Relaxed structures from a DFT study of interstitial O near the interface of amorphous HfO2 on amorphous In3GaZn2O8

They can include metastable forms and reference structures, such as a clean host or a free molecule. Learned potentials proposed many of the starting structures, and made any amorphous part.

A periodic cell (Ga10Hf40In30O161Zn20, charge +1, net moment 1 μB), relaxed in r2SCAN:
261
Lattice="11 0 0 0 11 0 0 0 26.6804" pbc="T T T"
O 4.354 5.727 0.335
In 1.728 9.246 0.267
O 5.073 10.996 0.505
Ga 0.843 4.085 0.738
O 3.478 8.253 0.729
In 9.623 1.838 0.947
O 10.512 5.395 0.908
Zn 5.077 1.867 1.065
O 0.403 7.788 1.129
O 7.004 5.296 1.432
Zn 6.909 7.385 1.42
O 7.412 9.65 1.48
O 8.856 7.341 1.581
In 9.618 9.388 1.787
O 0.589 2.615 1.909
O 0.707 10.213 1.905
In 1.882 0.954 1.983
O 1.947 5.055 1.975
In 4.872 9.504 1.96
In 3.664 6.503 2.114
Zn 7.222 0.414 2.274
In 8.888 5.266 2.333
O 3.577 2.158 2.399
Ga 0.737 6.455 2.403
O 9.236 0.404 2.468
O 6.422 2.27 2.498
Zn 5.921 4.116 2.458
O 9.147 3.2 2.75
O 5.394 7.607 2.759
O 3.138 10.411 2.927
Zn 3.029 3.795 3.273
O 2.118 7.333 3.305
O 4.6 5.019 3.476
O 5.793 10.71 3.546
O 10.517 5.913 3.666
In 1.55 9.248 3.702
Zn 4.256 0.867 3.808
Zn 7.755 2.439 3.939
O 10.276 9.086 3.882
In 10.996 3.392 3.967
O 0.694 1.279 4.244
O 7.904 5.64 4.227
In 9.959 0.122 4.496
In 5.787 6.593 4.652
In 9.256 7.382 4.668
O 1.86 3.936 4.773
O 8.022 0.697 4.924
O 7.301 8.106 4.893
In 6.656 9.957 5.326
O 3.493 1.351 5.461
O 7.066 3.118 5.643
O 9.8 3.656 5.634
O 3.854 6.937 5.659
Ga 8.108 4.667 5.837
O 1.878 9.331 5.76
In 1.542 1.176 6.203
In 2.608 5.295 6.157
O 6.339 5.523 6.349
O 4.768 9.724 6.347
O 10.672 0.046 6.508
O 9.938 7.955 6.546
Ga 3.378 8.483 6.521
Zn 5.513 3.615 6.822
Ga 4.262 0.433 6.866
In 7.667 1.462 6.911
Zn 0.354 9.19 6.98
O 7.494 10.389 7.209
O 5.596 1.584 7.346
O 3.837 4.268 7.431
O 8.839 5.335 7.435
O 1.033 5.544 7.447
In 10.592 3.994 7.649
O 2.757 0.334 7.907
O 0.856 2.267 7.897
Ga 9.191 7.067 7.928
O 9.087 2.34 8.083
Zn 6.425 6.08 8.149
O 2.865 8.108 8.263
In 10.316 0.588 8.54
O 7.582 7.573 8.744
O 6.359 4.108 8.78
Zn 1.496 6.727 8.948
O 0.54 9.79 8.872
In 7.067 9.685 9.086
Zn 5.467 1.306 9.316
Zn 2.153 1.945 9.297
O 10.456 7.036 9.278
In 4.323 4.534 9.462
In 2.686 9.817 9.517
O 5.011 10.396 9.604
O 7.304 1.246 9.748
O 4.031 2.487 9.712
O 9.088 10.052 9.73
In 8.034 3.373 9.757
O 10.069 4.249 9.787
O 5.293 6.482 9.78
O 2.653 5.644 10.228
Ga 10.554 8.802 10.246
O 10.473 1.222 10.496
O 1.388 8.025 10.715
O 2.413 0.491 10.782
Ga 9.827 5.91 10.767
In 7.034 7.078 10.971
In 3.764 7.2 11.063
O 1.715 2.972 11.169
O 8.018 5.262 11.161
O 6.726 9.129 11.178
In 8.565 0.572 11.255
O 9.19 7.662 11.312
In 10.658 3.047 11.581
O 3.588 9.149 11.587
Ga 5.191 10.119 11.57
In 3.751 2.015 11.711
Zn 0.784 0.375 11.755
O 8.56 2.699 11.79
O 4.109 4.13 12.02
O 10.841 9.694 12.05
In 2.051 4.783 12.14
O 5.47 0.89 12.25
O 10.889 5.249 12.168
O 5.416 6.76 12.51
In 1.389 8.368 12.795
Zn 8.06 4.217 12.902
O 10.912 1.459 13.127
In 9.166 8.783 13.081
O 8.224 10.77 13.125
Ga 5.031 5.103 13.241
O 2.576 6.573 13.237
O 2.907 1.768 13.649
O 5.334 9.803 13.612
O 2.459 0.507 13.834
O 6.401 4.055 13.806
O 10.735 7.525 13.864
O 1.121 3.922 13.982
Zn 5.923 7.975 13.98
O 7.768 7.692 14.069
Hf 6.342 0.448 14.25
O 9.162 4.656 14.425
Hf 10.952 5.605 14.383
Zn 9.651 0.614 14.565
O 2.175 8.71 14.747
Hf 1 2.026 14.793
Zn 3.782 9.847 14.787
O 4.336 5.301 14.979
O 5.189 1.936 15.126
Hf 3.086 6.909 15.37
O 0.295 10.909 15.441
O 7.979 0.449 15.483
O 10.262 2.414 15.632
Zn 8.304 6.736 15.587
O 4.812 8.062 15.618
Hf 5.797 3.9 15.79
O 1.463 5.859 15.869
O 5.649 10.686 16.087
O 2.368 2.329 16.268
O 9.995 5.981 16.281
O 3.003 10.725 16.337
O 7.449 2.838 16.432
O 6.953 5.456 16.377
Hf 9.203 3.927 16.451
Hf 1.243 9.729 16.686
Hf 4.272 1.217 16.861
O 7.62 7.946 17.058
Hf 5.804 8.938 17.232
O 4.578 3.416 17.33
O 2.465 7.795 17.317
Hf 7.796 0.984 17.394
O 10.757 8.292 17.405
O 0.109 4.091 17.586
Hf 0.63 6.422 17.697
O 9.45 10.701 17.721
Hf 1.999 3.319 17.945
O 8.607 4.673 18.241
O 5.905 1.275 18.277
O 9.237 2.104 18.288
Hf 7.056 6.03 18.355
O 5.258 7.37 18.381
Hf 9.008 8.82 18.37
O 4.466 9.891 18.527
O 7.179 10.04 18.501
O 1.246 10.668 18.493
O 3.34 1.874 18.692
O 2.158 5.186 18.74
O 0.879 2.14 19.157
Hf 10.467 0.566 19.278
O 5.944 4.813 19.318
Hf 3.546 8.136 19.347
Hf 5.212 2.997 19.444
Hf 10.045 3.689 19.46
O 10.657 5.869 19.516
O 8.309 7.197 19.508
O 1.449 7.713 19.744
O 9.983 9.478 20.032
Hf 2.482 0.662 20.107
Hf 5.876 10.691 20.058
O 6.816 2.434 20.477
O 4.505 1.036 20.729
O 9.809 1.952 20.74
O 8.699 4.507 20.744
Hf 1.509 5.781 20.669
O 3.605 6.588 20.655
O 2.705 9.691 20.728
O 5.085 9.038 20.917
O 0.624 0.175 21.033
O 4.271 3.688 21.133
O 0.477 3.999 21.056
Hf 9.276 6.353 21.163
Hf 0.685 9.066 21.215
O 7.341 10.664 21.367
O 2.288 1.922 21.722
O 0.089 6.978 21.896
Hf 7.477 3.467 21.988
Hf 0.308 2.144 22.107
O 8.015 7.624 22.099
Hf 4.394 5.494 22.214
O 6.408 5.195 22.377
O 2.258 5.64 22.551
Hf 3.901 9.12 22.593
Hf 4.14 2.147 22.656
Hf 8.2 9.538 22.672
O 1.956 8.558 22.828
O 10.213 9.395 22.814
O 4.183 0.023 23.109
O 8.854 5.381 23.092
O 6.181 2.35 23.243
O 8.887 2.62 23.283
O 4.802 7.357 23.273
O 4.033 4.053 23.619
O 0.597 0.674 23.736
O 0.436 3.254 23.824
Hf 7.25 6.592 23.809
Hf 1.351 6.866 23.849
O 7.263 8.656 24.268
O 8.611 10.931 24.256
Hf 9.721 4.206 24.547
O 3.212 1.833 24.555
Hf 7.513 1.711 24.69
Hf 10.499 10.25 24.706
O 6.127 0.189 24.915
O 10.927 5.906 24.912
O 3.744 9.188 24.857
O 5.752 5.782 24.998
O 2.802 6.298 25.068
O 0.582 8.502 25.247
Hf 4.122 0.111 25.256
Hf 1.175 1.891 25.28
O 8.051 3.509 25.506
O 8.395 6.273 25.5
Hf 3.873 4.304 25.595
Hf 4.487 7.373 25.601
Hf 7.271 9.895 26.082
O 10.842 0.568 26.214
O 10.604 3.126 26.2
O 9.282 9.153 26.22
O 5.311 3.126 26.325
O 2.18 3.503 26.284
Zn 6.765 4.689 26.309
Hf 10.026 7.114 26.357
O 2.386 0.306 26.506
O 7.921 0.961 26.645
O 6.043 8.282 26.56

A periodic cell (Ga10Hf40In30O161Zn20, charge -2), relaxed in r2SCAN:
261
Lattice="11 0 0 0 11 0 0 0 26.6804" pbc="T T T"
O 4.343 5.73 0.326
In 1.72 9.245 0.258
O 5.056 0.012 0.506
Ga 0.834 4.083 0.738
O 3.466 8.252 0.719
In 9.613 1.838 0.949
O 10.501 5.391 0.909
Zn 5.067 1.874 1.089
O 0.393 7.784 1.125
O 7.002 5.289 1.42
Zn 6.895 7.373 1.41
O 7.406 9.661 1.472
O 8.841 7.337 1.567
In 9.597 9.387 1.788
O 0.578 2.615 1.907
In 4.862 9.503 1.943
O 0.687 10.216 1.882
In 1.868 0.956 1.995
O 1.935 5.056 1.971
In 3.648 6.501 2.103
Zn 7.218 0.421 2.29
In 8.879 5.265 2.342
O 3.565 2.158 2.413
Ga 0.724 6.454 2.405
O 9.228 0.408 2.476
O 6.43 2.279 2.507
Zn 5.931 4.121 2.474
O 9.136 3.197 2.744
O 5.378 7.606 2.743
O 3.122 10.405 2.909
Zn 3.03 3.794 3.3
O 2.106 7.346 3.282
O 4.592 5.024 3.458
O 5.774 10.709 3.523
O 10.493 5.934 3.662
In 1.511 9.256 3.679
Zn 4.228 0.842 3.836
O 10.241 9.091 3.867
Zn 7.755 2.451 3.984
In 10.993 3.368 3.985
O 0.701 1.26 4.234
O 7.867 5.63 4.219
In 9.935 0.129 4.524
In 5.752 6.604 4.659
In 9.23 7.379 4.682
O 1.845 3.973 4.769
O 7.276 8.119 4.84
O 7.994 0.708 4.941
In 6.631 9.964 5.317
O 3.5 1.363 5.479
O 9.758 3.636 5.606
O 3.815 6.947 5.637
O 7.024 3.112 5.68
O 1.829 9.364 5.714
Ga 8.06 4.667 5.846
In 1.541 1.138 6.229
In 2.585 5.3 6.216
O 4.729 9.736 6.294
O 6.299 5.545 6.352
O 10.643 0.07 6.508
O 9.906 7.986 6.533
Ga 3.327 8.51 6.486
Ga 4.254 0.433 6.916
Zn 5.485 3.618 6.904
In 7.611 1.452 6.991
Zn 0.336 9.201 6.993
O 7.433 10.379 7.192
O 5.547 1.603 7.43
O 8.842 5.367 7.376
O 0.955 5.582 7.402
O 3.793 4.259 7.49
In 10.567 4 7.652
O 2.719 0.292 7.876
O 0.864 2.287 7.888
Ga 9.163 7.09 7.924
O 9.08 2.361 8.069
Zn 6.332 6.137 8.158
O 2.739 8.131 8.176
In 10.338 0.633 8.578
O 7.556 7.601 8.7
O 6.319 4.151 8.771
O 0.474 9.815 8.838
Zn 1.434 6.743 8.97
In 7.018 9.697 9.087
O 10.407 7.075 9.28
Zn 2.138 2.001 9.362
Zn 5.394 1.336 9.465
In 2.618 9.756 9.543
In 4.271 4.543 9.551
O 4.965 10.395 9.577
O 7.278 1.265 9.677
O 9.996 4.303 9.748
O 9.041 10.084 9.704
In 7.988 3.417 9.751
O 5.268 6.585 9.754
O 4.001 2.493 9.955
O 2.535 5.716 10.189
Ga 10.497 8.865 10.271
O 10.441 1.241 10.537
O 2.3 0.466 10.675
O 1.3 8.153 10.699
Ga 9.795 5.964 10.779
In 7.003 7.106 10.983
O 1.618 3.048 11.054
O 6.686 9.141 11.143
In 8.535 0.609 11.23
O 7.988 5.294 11.158
In 3.806 7.048 11.238
O 9.145 7.715 11.345
In 10.614 3.114 11.556
O 3.583 9.078 11.585
Ga 5.156 10.084 11.559
O 4.283 4.726 11.697
O 8.5 2.73 11.75
Zn 0.808 0.416 11.923
In 3.538 1.774 11.953
O 10.778 9.77 12.072
O 5.451 0.841 12.221
In 2.168 4.683 12.221
O 10.829 5.302 12.16
O 5.565 6.855 12.637
In 1.393 8.434 12.779
Zn 8.059 4.235 12.889
O 8.038 10.73 12.999
In 9.16 8.879 13.13
O 10.907 1.653 13.178
Ga 5.077 5.129 13.242
O 2.62 6.631 13.202
O 2.389 0.568 13.448
O 3.123 3.087 13.454
O 5.243 9.844 13.714
O 6.392 3.999 13.767
O 10.752 7.627 13.859
O 1.006 4.138 13.985
Zn 5.944 8.073 14.089
Hf 6.419 0.405 14.197
O 7.81 7.859 14.241
Hf 1.501 2.24 14.448
Hf 10.89 5.711 14.369
Zn 3.429 10.269 14.38
O 9.1 4.693 14.452
Zn 9.952 0.87 14.772
O 2.246 8.715 14.75
O 4.38 5.32 14.971
O 5.252 1.87 15.136
Hf 3.162 6.948 15.339
O 8.162 0.528 15.355
O 0.322 10.695 15.451
Zn 8.262 6.657 15.601
O 10.633 2.518 15.661
Hf 5.823 3.862 15.748
O 4.891 7.989 15.731
O 1.475 5.966 15.849
O 2.491 2.313 16.228
O 5.974 10.737 16.221
O 10 5.953 16.307
O 3.151 10.684 16.313
O 7.52 2.828 16.384
Hf 9.337 3.825 16.404
O 6.868 5.465 16.403
Hf 1.369 9.682 16.648
Hf 4.361 1.172 16.852
O 7.637 7.9 17.114
Hf 7.791 0.9 17.278
O 4.671 3.391 17.343
Hf 5.832 8.922 17.25
O 2.552 7.764 17.382
O 10.815 8.258 17.436
O 0.149 4.134 17.643
Hf 0.657 6.396 17.679
O 9.445 10.656 17.691
Hf 2.002 3.27 17.887
O 9.283 2.063 18.213
O 8.624 4.619 18.212
O 5.957 1.268 18.323
Hf 7.079 5.985 18.359
Hf 9.045 8.774 18.36
O 5.308 7.37 18.477
O 1.294 10.646 18.494
O 4.496 9.889 18.574
O 7.229 9.994 18.584
O 3.365 1.869 18.682
O 2.202 5.124 18.757
O 0.897 2.114 19.131
Hf 10.491 0.536 19.215
Hf 3.564 8.115 19.305
Hf 5.224 2.982 19.427
Hf 10.034 3.657 19.428
O 5.975 4.796 19.384
O 10.675 5.846 19.544
O 8.346 7.155 19.521
O 1.456 7.682 19.771
O 10.005 9.459 20.031
Hf 2.507 0.633 20.073
Hf 5.944 10.718 20.071
O 6.812 2.408 20.511
Hf 1.523 5.741 20.647
O 4.515 1.038 20.736
O 9.821 1.908 20.698
O 3.616 6.594 20.67
O 2.74 9.664 20.735
O 8.712 4.476 20.75
O 0.648 0.157 21.012
O 5.171 9.09 21.001
O 4.272 3.682 21.139
O 0.474 3.962 21.06
Hf 9.297 6.324 21.151
Hf 0.708 9.049 21.197
O 7.393 10.72 21.414
O 2.294 1.903 21.708
O 0.095 6.958 21.921
Hf 7.467 3.464 21.986
Hf 0.314 2.116 22.064
O 8.033 7.605 22.103
Hf 4.396 5.486 22.195
O 6.407 5.196 22.385
O 2.26 5.614 22.546
Hf 4.133 2.142 22.637
Hf 3.92 9.126 22.579
Hf 8.21 9.521 22.662
O 1.963 8.548 22.833
O 10.222 9.389 22.814
O 4.172 0.03 23.121
O 8.849 5.361 23.1
O 6.174 2.35 23.262
O 8.882 2.598 23.271
O 4.798 7.348 23.293
O 4.037 4.051 23.621
O 0.609 0.653 23.733
O 0.425 3.225 23.809
Hf 7.251 6.585 23.802
Hf 1.344 6.854 23.817
O 7.261 8.649 24.267
O 8.611 10.911 24.262
Hf 9.727 4.187 24.529
O 3.205 1.84 24.559
Hf 7.517 1.698 24.673
Hf 10.504 10.239 24.695
O 6.126 0.181 24.916
O 10.925 5.892 24.908
O 3.745 9.194 24.866
O 5.758 5.777 25.005
O 2.796 6.292 25.059
O 0.576 8.491 25.245
Hf 4.117 0.118 25.254
Hf 1.169 1.885 25.269
O 8.05 3.5 25.493
O 8.39 6.282 25.498
Hf 3.862 4.303 25.587
Hf 4.48 7.369 25.581
Hf 7.274 9.889 26.073
O 10.829 0.57 26.203
O 10.6 3.124 26.198
O 9.282 9.148 26.22
O 5.295 3.13 26.343
O 2.167 3.505 26.279
Zn 6.758 4.669 26.303
Hf 10.024 7.105 26.351
O 2.374 0.305 26.501
O 7.919 0.961 26.638
O 6.03 8.288 26.561

A periodic cell (Ga10Hf40In30O161Zn20, charge -2), relaxed in r2SCAN:
261
Lattice="11 0 0 0 11 0 0 0 26.6804" pbc="T T T"
O 4.363 5.718 0.313
In 1.733 9.245 0.265
O 5.061 0.004 0.518
Ga 0.854 4.069 0.741
O 3.482 8.249 0.721
O 10.529 5.386 0.905
In 9.632 1.821 0.957
Zn 5.076 1.874 1.082
O 0.415 7.777 1.125
O 7.014 5.29 1.427
Zn 6.925 7.379 1.399
O 7.426 9.636 1.471
O 8.871 7.333 1.571
In 9.63 9.377 1.806
O 0.6 2.605 1.917
O 0.723 10.196 1.914
In 1.883 0.942 2.033
O 1.956 5.038 1.976
In 4.871 9.504 1.958
In 3.669 6.487 2.083
Zn 7.234 0.399 2.272
In 8.907 5.26 2.324
O 3.582 2.151 2.421
Ga 0.751 6.447 2.402
O 9.248 0.392 2.496
O 6.443 2.26 2.499
Zn 5.964 4.107 2.491
O 9.155 3.188 2.728
O 5.394 7.604 2.729
O 3.146 10.396 2.955
Zn 3.042 3.792 3.306
O 2.142 7.327 3.279
O 4.607 5.018 3.447
O 5.812 10.698 3.544
O 10.541 5.902 3.668
In 1.562 9.227 3.738
Zn 4.279 0.852 3.831
O 10.291 9.074 3.889
Zn 7.8 2.393 3.955
In 10.999 3.377 3.984
O 7.926 5.641 4.183
O 0.722 1.26 4.25
In 9.974 0.108 4.556
In 5.768 6.636 4.615
In 9.268 7.359 4.701
O 1.863 3.928 4.797
O 7.317 8.13 4.834
O 8.043 0.694 4.98
In 6.683 9.968 5.352
O 3.528 1.356 5.473
O 7.04 3.095 5.604
O 9.767 3.585 5.618
O 3.845 6.904 5.698
Ga 8.081 4.652 5.798
O 1.887 9.209 5.785
In 1.569 1.245 6.242
In 2.596 5.263 6.237
O 6.337 5.548 6.239
O 4.772 9.696 6.332
O 10.736 0.058 6.533
O 9.946 8.029 6.537
Ga 3.398 8.444 6.593
Zn 5.495 3.599 6.736
Ga 4.274 0.407 6.895
In 7.612 1.501 7.025
Zn 0.389 9.208 7.022
O 7.469 10.404 7.233
O 8.918 5.432 7.266
O 5.551 1.581 7.43
O 3.847 4.201 7.438
O 1.029 5.494 7.528
In 10.501 3.97 7.715
O 2.723 0.256 7.831
O 0.871 2.3 7.931
Ga 9.224 7.112 7.921
Zn 6.465 6.131 8.028
O 9.102 2.308 8.117
O 6.526 4.131 8.435
O 2.904 8.076 8.358
In 10.324 0.601 8.583
O 7.617 7.601 8.704
O 0.534 9.763 8.909
Zn 1.489 6.637 9.056
In 7.05 9.702 9.117
O 10.467 7.045 9.272
Zn 2.061 2.065 9.437
In 4.526 4.421 9.445
Zn 5.373 1.323 9.477
In 2.666 9.881 9.51
O 5.345 6.548 9.594
O 4.969 10.378 9.599
O 7.25 1.248 9.746
O 9.073 10.078 9.732
O 9.963 4.284 9.802
O 3.919 2.448 9.879
In 7.758 3.477 9.972
O 2.814 5.527 10.306
Ga 10.542 8.817 10.29
O 10.474 1.223 10.54
O 2.3 0.49 10.744
Ga 9.869 5.96 10.802
In 3.8 7.273 10.793
O 1.37 7.88 10.767
In 6.999 7.039 10.946
O 5.875 3.996 11.003
O 1.626 3.01 11.211
O 6.634 9.057 11.154
In 8.561 0.624 11.254
O 8.125 5.367 11.284
O 9.207 7.733 11.29
In 10.601 3.081 11.588
O 3.54 9.131 11.579
Ga 5.151 10.097 11.596
O 8.525 2.717 11.846
Zn 0.79 0.397 11.92
In 3.549 1.9 11.972
O 10.856 9.683 12.076
O 5.415 0.849 12.249
In 2.087 4.789 12.222
O 10.919 5.282 12.193
O 5.256 6.623 12.389
Ga 5.318 4.714 12.563
In 1.338 8.314 12.844
O 3.786 3.791 12.855
Zn 8.179 4.266 12.973
O 8.053 10.697 13.011
In 9.086 8.797 13.09
O 10.77 1.507 13.176
O 2.242 6.485 13.514
O 2.515 0.905 13.567
O 5.209 9.785 13.668
O 6.501 4.227 13.837
Zn 5.752 7.859 13.901
O 1.097 3.897 14.026
O 7.643 7.644 13.989
O 10.627 7.578 13.95
Hf 6.343 0.375 14.218
Hf 0.061 5.665 14.443
Zn 3.381 10.334 14.362
O 9.267 4.67 14.47
Zn 9.737 0.723 14.686
Hf 1.138 2.023 14.712
O 2.209 8.79 14.749
O 5.214 1.932 15.059
O 4.3 5.332 15.334
O 8.057 0.344 15.403
Hf 3.134 6.893 15.431
O 0.434 10.947 15.424
Zn 8.283 6.697 15.499
O 4.876 8.005 15.642
O 10.372 2.394 15.715
Hf 5.719 3.982 15.685
O 1.478 5.846 15.999
O 2.454 2.406 16.229
O 5.819 10.762 16.188
O 9.993 6 16.334
O 3.097 10.76 16.321
O 7.492 2.766 16.379
Hf 9.211 3.88 16.435
O 7.024 5.39 16.382
Hf 1.361 9.737 16.638
Hf 4.357 1.244 16.823
O 7.633 7.927 17.018
Hf 5.801 8.913 17.172
Hf 7.778 0.933 17.31
O 4.73 3.347 17.369
O 2.526 7.819 17.374
O 10.809 8.309 17.398
O 0.09 4.079 17.64
Hf 0.597 6.43 17.724
O 9.47 10.67 17.672
Hf 1.974 3.307 17.919
O 5.941 1.238 18.337
O 9.21 2.031 18.328
O 8.602 4.604 18.269
Hf 7.065 5.991 18.33
Hf 9.017 8.797 18.316
O 5.296 7.357 18.407
O 7.214 9.988 18.522
O 1.286 10.646 18.495
O 4.486 9.855 18.552
O 3.342 1.887 18.682
O 2.17 5.142 18.777
O 0.872 2.104 19.144
Hf 10.469 0.525 19.246
Hf 3.561 8.108 19.295
Hf 5.235 2.982 19.421
O 5.969 4.815 19.378
Hf 10.026 3.631 19.455
O 8.336 7.162 19.478
O 10.656 5.834 19.553
O 1.435 7.676 19.755
O 9.99 9.451 20.011
Hf 5.914 10.677 20.03
Hf 2.501 0.63 20.058
O 6.821 2.429 20.515
O 4.519 1.015 20.723
Hf 1.511 5.742 20.664
O 3.606 6.586 20.664
O 2.73 9.654 20.719
O 9.824 1.896 20.757
O 8.728 4.474 20.787
O 0.65 0.143 21.02
O 5.143 9.045 20.966
O 4.274 3.672 21.134
O 0.49 3.954 21.067
Hf 9.28 6.335 21.139
Hf 0.699 9.045 21.188
O 7.371 10.683 21.371
O 2.307 1.887 21.705
O 0.082 6.954 21.919
Hf 7.468 3.462 22.001
Hf 0.335 2.11 22.08
O 8.019 7.613 22.09
Hf 4.399 5.475 22.182
O 6.411 5.198 22.384
Hf 4.145 2.124 22.629
O 2.265 5.615 22.553
Hf 3.914 9.114 22.564
Hf 8.206 9.529 22.652
O 1.957 8.543 22.822
O 10.216 9.39 22.808
O 4.191 0.011 23.116
O 8.854 5.374 23.119
O 6.178 2.342 23.274
O 8.873 2.605 23.304
O 4.792 7.346 23.29
O 4.039 4.04 23.61
O 0.62 0.645 23.742
O 0.432 3.218 23.822
Hf 7.261 6.586 23.804
Hf 1.35 6.854 23.824
O 7.271 8.65 24.262
O 8.611 10.917 24.262
Hf 9.732 4.181 24.54
O 3.213 1.823 24.551
Hf 7.514 1.705 24.699
Hf 10.504 10.234 24.693
O 6.132 0.175 24.931
O 10.931 5.89 24.908
O 3.737 9.186 24.866
O 5.766 5.771 24.994
O 2.8 6.287 25.065
O 0.584 8.489 25.245
Hf 4.125 0.106 25.255
Hf 1.182 1.871 25.282
O 8.066 3.5 25.529
O 8.393 6.293 25.514
Hf 3.877 4.292 25.576
Hf 4.487 7.365 25.573
Hf 7.289 9.877 26.072
O 10.841 0.552 26.212
O 10.617 3.11 26.207
O 9.296 9.144 26.221
O 5.313 3.112 26.321
O 2.186 3.495 26.278
Zn 6.763 4.68 26.309
Hf 10.04 7.106 26.35
O 2.387 0.303 26.512
O 6.043 8.278 26.55
O 7.929 0.947 26.657
